Relaxed structures: Ti2AgAl3

In Ti2AgAl3, one Al atom in 12 was replaced by Si, Sn or Hg. All runs used one cell of 24 atoms, in which the atoms and the lattice relaxed.

Ti2AgAl3 (R-3m), spin-polarized, relaxed in HSE06:
{"group": "R-3m", "cell": {"a": 5.241, "c": 12.31}, "sites": [["Ag", "3a", 0, 0, 0], ["Al", "9d", 0, 0.5, 0.5], ["Ti", "6c", 0, 0, 0.3819]]}

Si substituting for Al in Ti2AgAl3 (R-3m), 1 in 12, spin-polarized, relaxed in r2SCAN:
{"group": "C2/m", "cell": {"a": 10.198, "b": 10.391, "c": 7.275, "beta": 91.71}, "sites": [["Ag", "4h", 0, 0.2487, 0.5], ["Ag", "4i", 0.2498, 0, 0.001], ["Al", "2b", 0, 0.5, 0], ["Al", "4f", 0.25, 0.25, 0.5], ["Al", "8j", 0.1234, 0.374, 0.7514], ["Al", "8j", 0.124, 0.125, 0.7525], ["Si", "2a", 0, 0, 0], ["Ti", "4i", 0.1302, 0, 0.3787], ["Ti", "4i", 0.1307, 0.5, 0.38], ["Ti", "8j", 0.1204, 0.2477, 0.1205]]}

Si substituting for Al in Ti2AgAl3 (R-3m), 1 in 12, spin-polarized, relaxed in PBEsol:
{"group": "C2/m", "cell": {"a": 10.148, "b": 10.319, "c": 7.232, "beta": 91.49}, "sites": [["Ag", "4h", 0, 0.2488, 0.5], ["Ag", "4i", 0.2499, 0, 0.0007], ["Al", "2b", 0, 0.5, 0], ["Al", "4f", 0.25, 0.25, 0.5], ["Al", "8j", 0.1242, 0.3747, 0.7501], ["Al", "8j", 0.1246, 0.1245, 0.7511], ["Si", "2a", 0, 0, 0], ["Ti", "4i", 0.1284, 0, 0.3765], ["Ti", "4i", 0.1293, 0.5, 0.3784], ["Ti", "8j", 0.1202, 0.2473, 0.1198]]}

Si substituting for Al in Ti2AgAl3 (R-3m), 1 in 12, spin-polarized, relaxed in HSE06:
{"group": "C2/m", "cell": {"a": 10.194, "b": 10.398, "c": 7.277, "beta": 91.95}, "sites": [["Ag", "4h", 0, 0.248, 0.5], ["Ag", "4i", 0.2499, 0, 0.0016], ["Al", "2b", 0, 0.5, 0], ["Al", "4f", 0.25, 0.25, 0.5], ["Al", "8j", 0.1225, 0.3733, 0.7526], ["Al", "8j", 0.1241, 0.1255, 0.7538], ["Si", "2a", 0, 0, 0], ["Ti", "4i", 0.1315, 0, 0.3793], ["Ti", "4i", 0.1318, 0.5, 0.3811], ["Ti", "8j", 0.1199, 0.2474, 0.1206]]}

Sn substituting for Al in Ti2AgAl3 (R-3m), 1 in 12, spin-polarized, relaxed in r2SCAN:
{"group": "C2/m", "cell": {"a": 10.353, "b": 10.458, "c": 7.342, "beta": 92.67}, "sites": [["Ag", "4h", 0, 0.2476, 0.5], ["Ag", "4i", 0.2414, 0.5, 0.0045], ["Al", "2b", 0, 0.5, 0], ["Al", "4f", 0.25, 0.25, 0.5], ["Al", "8j", 0.1241, 0.375, 0.7482], ["Al", "8j", 0.1337, 0.125, 0.7419], ["Sn", "2a", 0, 0, 0], ["Ti", "4i", 0.1286, 0.5, 0.3797], ["Ti", "4i", 0.132, 0, 0.3808], ["Ti", "8j", 0.1203, 0.2512, 0.1214]]}

Sn substituting for Al in Ti2AgAl3 (R-3m), 1 in 12, spin-polarized, relaxed in PBEsol:
{"group": "C2/m", "cell": {"a": 10.295, "b": 10.381, "c": 7.297, "beta": 92.3}, "sites": [["Ag", "4h", 0, 0.2472, 0.5], ["Ag", "4i", 0.2415, 0.5, 0.0039], ["Al", "2b", 0, 0.5, 0], ["Al", "4f", 0.25, 0.25, 0.5], ["Al", "8j", 0.1234, 0.3746, 0.749], ["Al", "8j", 0.1335, 0.1253, 0.7433], ["Sn", "2a", 0, 0, 0], ["Ti", "4i", 0.1283, 0.5, 0.3801], ["Ti", "4i", 0.1313, 0, 0.3803], ["Ti", "8j", 0.1214, 0.251, 0.1223]]}

Sn substituting for Al in Ti2AgAl3 (R-3m), 1 in 12, spin-polarized, relaxed in HSE06:
{"group": "C2/m", "cell": {"a": 10.359, "b": 10.46, "c": 7.342, "beta": 92.8}, "sites": [["Ag", "4h", 0, 0.2464, 0.5], ["Ag", "4i", 0.2417, 0.5, 0.003], ["Al", "2b", 0, 0.5, 0], ["Al", "4f", 0.25, 0.25, 0.5], ["Al", "8j", 0.1239, 0.3758, 0.7455], ["Al", "8j", 0.1351, 0.1241, 0.7408], ["Sn", "2a", 0, 0, 0], ["Ti", "4i", 0.1291, 0.5, 0.3787], ["Ti", "4i", 0.1329, 0, 0.3805], ["Ti", "8j", 0.1195, 0.2511, 0.1205]]}

Hg substituting for Al in Ti2AgAl3 (R-3m), 1 in 12, spin-polarized, relaxed in r2SCAN:
{"group": "C2/m", "cell": {"a": 10.334, "b": 10.486, "c": 7.318, "beta": 92.14}, "sites": [["Ag", "4h", 0, 0.2456, 0.5], ["Ag", "4i", 0.2405, 0.5, 0.001], ["Al", "2b", 0, 0.5, 0], ["Al", "4f", 0.25, 0.25, 0.5], ["Al", "8j", 0.1222, 0.3744, 0.7476], ["Al", "8j", 0.1297, 0.1252, 0.7509], ["Hg", "2a", 0, 0, 0], ["Ti", "4i", 0.1308, 0.5, 0.3811], ["Ti", "4i", 0.1342, 0, 0.3856], ["Ti", "8j", 0.1217, 0.2524, 0.122]]}

Hg substituting for Al in Ti2AgAl3 (R-3m), 1 in 12, spin-polarized, relaxed in PBEsol:
{"group": "C2/m", "cell": {"a": 10.281, "b": 10.385, "c": 7.266, "beta": 91.63}, "sites": [["Ag", "4h", 0, 0.2451, 0.5], ["Ag", "4i", 0.2409, 0.5, 0.0003], ["Al", "2b", 0, 0.5, 0], ["Al", "4f", 0.25, 0.25, 0.5], ["Al", "8j", 0.1223, 0.3744, 0.7474], ["Al", "8j", 0.1297, 0.1248, 0.7506], ["Hg", "2a", 0, 0, 0], ["Ti", "4i", 0.1277, 0.5, 0.3792], ["Ti", "4i", 0.132, 0, 0.3829], ["Ti", "8j", 0.1232, 0.2523, 0.1232]]}

Hg substituting for Al in Ti2AgAl3 (R-3m), 1 in 12, spin-polarized, relaxed in HSE06:
{"group": "C2/m", "cell": {"a": 10.33, "b": 10.504, "c": 7.323, "beta": 92.47}, "sites": [["Ag", "4h", 0, 0.2441, 0.5], ["Ag", "4i", 0.2405, 0.5, 0.9993], ["Al", "2b", 0, 0.5, 0], ["Al", "4f", 0.25, 0.25, 0.5], ["Al", "8j", 0.1214, 0.3745, 0.7465], ["Al", "8j", 0.1307, 0.1253, 0.7518], ["Hg", "2a", 0, 0, 0], ["Ti", "4i", 0.1324, 0.5, 0.3818], ["Ti", "4i", 0.136, 0, 0.3864], ["Ti", "8j", 0.1203, 0.2522, 0.1215]]}
